Relaxed structures: Pm-3m LaPd3(100) on Cmcm SnSe(010)

1 cell of LaPd3(100) on 1 of SnSe(010), with [001] along [001]; the film is strained by +1.7% and +1.1% in the plane and −1.3% along its normal. The learned potential PET-MAD placed the film on the substrate, for up to three pairs of terminations. DFT then relaxed up to 6 Å on each side of the interface, with the rest of the substrate held and the rest of the film rigid, and the same atoms of each slab alone.

The interface (3 La, 9 Pd, 8 Se and 8 Sn atoms), relaxed in r2SCAN+rVV10:
28
Lattice="4.2284 0 0 0 4.2553 0 0 0 46.08" pbc="T T F"
Sn 0.921 4.089 6.506
Se 3.192 2.057 6.752
Se 1.073 4.179 9.207
Sn 3.019 1.94 9.455
Sn 1.057 2.128 12.443
Se 3.171 0 12.689
Se 1.057 2.128 15.149
Sn 3.171 0 15.395
Sn 1.057 0 18.312
Se 3.171 2.128 18.558
Se 1.057 0 21.018
Sn 3.171 2.128 21.264
Sn 1.112 1.63 24.066
Se 3.224 4.101 24.644
Se 1.177 2.123 26.764
Sn 3.498 0.276 27.394
Pd 1.487 0.461 29.139
Pd 3.632 2.533 29.158
Pd 3.646 0.463 31.21
La 1.532 2.594 31.213
Pd 1.53 0.45 33.248
Pd 3.642 2.579 33.248
Pd 3.644 0.448 35.307
La 1.527 2.575 35.291
Pd 1.535 0.448 37.391
Pd 3.648 2.573 37.396
Pd 3.647 0.445 39.177
La 1.532 2.579 39.558

The strained slab of Pm-3m LaPd3(100) alone (3 La and 9 Pd atoms), relaxed in r2SCAN+rVV10:
12
Lattice="4.2284 0 0 0 4.2553 0 0 0 24" pbc="T T F"
Pd 1.56 0.438 6.859
Pd 3.674 2.565 6.856
Pd 3.675 0.439 8.847
La 1.561 2.567 8.76
Pd 1.562 0.439 10.879
Pd 3.675 2.566 10.878
Pd 3.678 0.439 12.897
La 1.56 2.567 12.88
Pd 1.568 0.44 14.981
Pd 3.682 2.565 14.986
Pd 3.68 0.437 16.767
La 1.565 2.571 17.148

The interface (3 La, 9 Pd, 8 Se and 8 Sn atoms), relaxed in r2SCAN+rVV10:
28
Lattice="4.2284 0 0 0 4.2553 0 0 0 48" pbc="T T F"
Sn 0.921 4.089 7.247
Se 3.192 2.057 7.493
Se 1.073 4.179 9.948
Sn 3.019 1.94 10.196
Sn 1.057 2.128 13.184
Se 3.171 0 13.43
Se 1.057 2.128 15.89
Sn 3.171 0 16.136
Sn 1.057 0 19.053
Se 3.171 2.128 19.299
Se 1.057 0 21.759
Sn 3.171 2.128 22.005
Sn 1.081 2.687 24.826
Se 3.195 0.204 25.27
Se 1.083 2.297 27.585
Sn 3.199 0.436 28.168
La 1.086 2.617 30.559
Pd 3.201 0.483 30.822
Pd 1.087 0.482 32.663
Pd 3.202 2.606 32.662
Pd 3.202 0.479 34.733
La 1.088 2.609 34.757
Pd 1.088 0.48 36.747
Pd 3.202 2.605 36.748
Pd 3.2 0.477 38.769
La 1.089 2.607 38.884
Pd 1.084 0.478 40.755
Pd 3.2 2.603 40.758

The strained slab of Pm-3m LaPd3(100) alone (3 La and 9 Pd atoms), relaxed in r2SCAN+rVV10:
12
Lattice="4.2284 0 0 0 4.2553 0 0 0 24" pbc="T T F"
La 1.091 2.617 6.93
Pd 3.205 0.487 7.303
Pd 1.091 0.488 9.06
Pd 3.205 2.615 9.055
Pd 3.205 0.488 11.116
La 1.091 2.616 11.136
Pd 1.091 0.49 13.136
Pd 3.205 2.615 13.137
Pd 3.204 0.487 15.157
La 1.093 2.617 15.272
Pd 1.087 0.488 17.144
Pd 3.203 2.612 17.147
